Relaxed structures: RhAgF6

In RhAgF6, one Ag atom in 4 was replaced by Cu, Sb or Pb. All runs used one cell of 32 atoms, in which the atoms and the lattice relaxed.

RhAgF6 (R-3), spin-polarized, relaxed in r2SCAN:
{"group": "R-3", "cell": {"a": 5.042, "c": 14.517}, "sites": [["Ag", "3a", 0, 0, 0], ["F", "18f", 0.0167, 0.3153, 0.424], ["Rh", "3b", 0, 0, 0.5]]}

RhAgF6 (R-3), spin-polarized, relaxed in PBEsol:
{"group": "R-3", "cell": {"a": 5.109, "c": 14.514}, "sites": [["Ag", "3a", 0, 0, 0], ["F", "18f", 0.0109, 0.3076, 0.4241], ["Rh", "3b", 0, 0, 0.5]]}

Cu substituting for Ag in RhAgF6 (R-3), 1 in 4, spin-polarized, relaxed in r2SCAN:
{"group": "R-3", "cell": {"a": 9.984, "c": 14.243}, "sites": [["Ag", "9e", 0, 0.5, 0], ["Cu", "3a", 0, 0, 0], ["F", "18f", 0.0005, 0.3359, 0.4328], ["F", "18f", 0.0172, 0.1621, 0.5779], ["F", "18f", 0.0194, 0.8441, 0.7538], ["F", "18f", 0.0226, 0.1741, 0.9198], ["Rh", "3b", 0, 0, 0.5], ["Rh", "9d", 0, 0.5, 0.5]]}

Cu substituting for Ag in RhAgF6 (R-3), 1 in 4, spin-polarized, relaxed in PBEsol:
{"group": "R-3", "cell": {"a": 10.101, "c": 14.249}, "sites": [["Ag", "9e", 0, 0.5, 0], ["Cu", "3a", 0, 0, 0], ["F", "18f", 0.0021, 0.3387, 0.4333], ["F", "18f", 0.0134, 0.1586, 0.5776], ["F", "18f", 0.0219, 0.8431, 0.7533], ["F", "18f", 0.026, 0.1764, 0.9181], ["Rh", "3b", 0, 0, 0.5], ["Rh", "9d", 0, 0.5, 0.5]]}

Sb substituting for Ag in RhAgF6 (R-3), 1 in 4, spin-polarized, relaxed in r2SCAN:
{"group": "R-3", "cell": {"a": 10.193, "c": 14.614}, "sites": [["Ag", "9e", 0, 0.5, 0], ["F", "18f", 0.0008, 0.8471, 0.4243], ["F", "18f", 0.0085, 0.177, 0.9115], ["F", "18f", 0.0088, 0.6888, 0.9084], ["F", "18f", 0.0212, 0.8412, 0.7556], ["Rh", "3b", 0, 0, 0.5], ["Rh", "9d", 0, 0.5, 0.5], ["Sb", "3a", 0, 0, 0]]}

Sb substituting for Ag in RhAgF6 (R-3), 1 in 4, spin-polarized, relaxed in PBEsol:
{"group": "R-3", "cell": {"a": 10.308, "c": 14.543}, "sites": [["Ag", "9e", 0, 0.5, 0], ["F", "18f", 0.0038, 0.152, 0.5757], ["F", "18f", 0.005, 0.6524, 0.5764], ["F", "18f", 0.0133, 0.1781, 0.912], ["F", "18f", 0.0178, 0.8355, 0.7573], ["Rh", "3b", 0, 0, 0.5], ["Rh", "9d", 0, 0.5, 0.5], ["Sb", "3a", 0, 0, 0]]}

Pb substituting for Ag in RhAgF6 (R-3), 1 in 4, spin-polarized, relaxed in r2SCAN:
{"group": "R-3", "cell": {"a": 10.268, "c": 14.651}, "sites": [["Ag", "9e", 0, 0.5, 0], ["F", "18f", 0.0043, 0.8166, 0.1005], ["F", "18f", 0.0062, 0.8507, 0.4249], ["F", "18f", 0.0163, 0.7061, 0.9164], ["F", "18f", 0.0205, 0.8377, 0.7564], ["Pb", "3a", 0, 0, 0], ["Rh", "3b", 0, 0, 0.5], ["Rh", "9d", 0, 0.5, 0.5]]}

Pb substituting for Ag in RhAgF6 (R-3), 1 in 4, spin-polarized, relaxed in PBEsol:
{"group": "R-3", "cell": {"a": 10.36, "c": 14.669}, "sites": [["Ag", "9e", 0, 0.5, 0], ["F", "18f", 0.0014, 0.1863, 0.9012], ["F", "18f", 0.0026, 0.8518, 0.4251], ["F", "18f", 0.0131, 0.6454, 0.584], ["F", "18f", 0.0162, 0.8332, 0.7595], ["Pb", "3a", 0, 0, 0], ["Rh", "3b", 0, 0, 0.5], ["Rh", "9d", 0, 0.5, 0.5]]}
